Relaxed surfaces of VAlCo2 (Fm-3m)

Miller indices refer to the conventional cell with roughly a = 5.7 Å. A slab's termination, or an adsorbate's site, needn't be the most stable one. Unless it was free, the lattice is the bulk crystal's, which may come from another functional.

A (110) slab (6 Al, 12 Co and 6 V atoms, net moment 7.9 μB), relaxed in r2SCAN:
24
Lattice="4.0445 0 0 0 5.7197 0 0 0 24.6712" pbc="T T F"
Al 0 2.86 7.173
V 0 0 7.326
Co 2.022 1.415 7.397
Co 2.022 4.305 7.397
V 2.022 2.86 9.242
Al 2.022 0 9.34
Co 0 1.435 9.294
Co 0 4.285 9.294
V 0 0 11.326
Co 2.022 1.433 11.331
Al 0 2.86 11.322
Co 2.022 4.287 11.331
Al 2.022 0 13.349
Co 0 1.427 13.34
V 2.022 2.86 13.345
Co 0 4.293 13.34
Al 0 2.86 15.331
V 0 0 15.429
Co 2.022 1.425 15.378
Co 2.022 4.295 15.378
Co 0 1.445 17.274
V 2.022 2.86 17.345
Co 0 4.274 17.274
Al 2.022 0 17.498

A (331) slab (16 Al, 32 Co and 16 V atoms, net moment 17.7 μB), relaxed in r2SCAN:
64
Lattice="4.0445 0 0 0 17.6294 0 0 0 25.0576" pbc="T T F"
V 0 17.614 7.419
Co 0 7.236 7.85
Al 0 14.78 7.839
Co 2.022 16.248 7.754
Al 2.022 5.899 7.906
Co 0 4.552 8.358
Co 2.022 13.466 8.406
V 2.022 3.226 8.647
V 0 12.096 8.64
Co 0 1.901 8.932
Co 2.022 10.742 9.026
Al 2.022 0.519 9.22
Al 0 9.304 9.163
Co 0 16.711 9.544
Co 2.022 7.914 9.559
V 0 6.51 9.852
V 2.022 15.291 9.87
Co 2.022 5.057 10.242
Co 0 13.928 10.235
Al 0 3.721 10.606
Al 2.022 12.531 10.605
Co 2.022 2.328 10.882
Co 0 11.118 10.898
V 0 0.925 11.22
V 2.022 9.72 11.168
Co 0 8.377 11.535
Co 2.022 17.177 11.532
Al 2.022 6.968 11.839
Al 0 15.781 11.873
Co 0 5.575 12.215
Co 2.022 14.396 12.199
V 2.022 4.189 12.538
V 0 12.976 12.519
Co 2.022 11.59 12.843
Co 0 2.769 12.859
Al 2.022 1.385 13.184
Al 0 10.197 13.218
Co 2.022 8.788 13.522
Co 0 17.618 13.526
V 2.022 16.24 13.838
V 0 7.445 13.89
Co 2.022 6.047 14.16
Co 0 14.837 14.175
Al 0 4.635 14.453
Al 2.022 13.445 14.452
Co 2.022 3.237 14.823
Co 0 12.108 14.815
V 0 1.875 15.188
V 2.022 10.656 15.206
Co 2.022 0.455 15.513
Co 0 9.252 15.499
Al 0 16.647 15.838
Al 2.022 7.861 15.894
Co 0 6.424 16.032
Co 2.022 15.264 16.125
V 2.022 5.07 16.418
V 0 13.939 16.411
Co 0 3.699 16.652
Co 2.022 12.614 16.699
Al 2.022 2.385 17.218
Co 2.022 9.929 17.208
Al 0 11.266 17.152
Co 0 0.918 17.303
V 2.022 17.181 17.638

A (111) slab (8 Al, 16 Co and 8 V atoms, net moment 10.2 μB), relaxed in r2SCAN with the first 10 atoms held:
32
Lattice="4.0445 0 0 0 7.0052 0 0 0 27.7692" pbc="T T F"
Co 2.022 1.168 12.233
Co 0 4.67 12.233
Al 0 0 13.059
Al 2.022 3.503 13.059
Co 0 2.335 13.885
Co 2.022 5.838 13.885
V 2.022 1.168 14.71
V 0 4.67 14.71
Co 0 0 15.536
Co 2.022 3.503 15.536
Co 0 4.564 7.388
V 0 0.023 8.199
V 2.022 3.476 8.229
Co 2.022 5.825 8.877
Co 0 2.335 9.024
Al 2.022 1.147 9.679
Al 0 4.69 9.783
Co 0 0.019 10.579
Co 2.022 3.485 10.612
V 0 2.332 11.407
V 2.022 5.847 11.392
Al 2.022 5.837 16.336
Al 0 2.335 16.375
Co 2.022 1.155 17.163
Co 0 4.683 17.152
V 2.022 3.494 18.023
V 0 0.018 18.104
Co 2.022 5.836 18.707
Co 0 2.338 18.823
Al 2.022 1.101 19.615
Al 0 4.757 19.613
Co 2.022 3.507 20.265

A (211) slab (9 Al, 18 Co and 9 V atoms, net moment 10.9 μB), relaxed in r2SCAN:
36
Lattice="4.0445 0 0 0 9.9069 0 0 0 23.9003" pbc="T T F"
Al 0 5.036 7.289
V 0 0.027 7.402
Co 0 7.435 7.432
Co 0 2.619 7.485
V 2.022 6.633 8.346
Al 2.022 1.657 8.392
Co 2.022 9.115 8.407
Co 2.022 4.174 8.496
Co 0 0.823 9.624
V 0 3.317 9.602
Co 0 5.779 9.649
Al 0 8.258 9.641
Co 2.022 2.459 10.773
Al 2.022 4.952 10.788
Co 2.022 7.419 10.78
V 2.022 9.899 10.768
Co 0 9.082 11.941
Al 0 1.651 11.95
Co 0 4.127 11.959
V 0 6.605 11.95
Co 2.022 0.843 13.127
V 2.022 3.31 13.133
Co 2.022 5.79 13.12
Al 2.022 8.258 13.112
Co 0 2.479 14.276
Al 0 4.951 14.259
Co 0 7.43 14.252
V 0 9.893 14.299
Co 2.022 9.035 15.404
Al 2.022 1.646 15.508
Co 2.022 4.094 15.493
V 2.022 6.576 15.554
Co 0 0.683 16.415
V 0 3.276 16.499
Co 0 5.774 16.469
Al 0 8.173 16.611
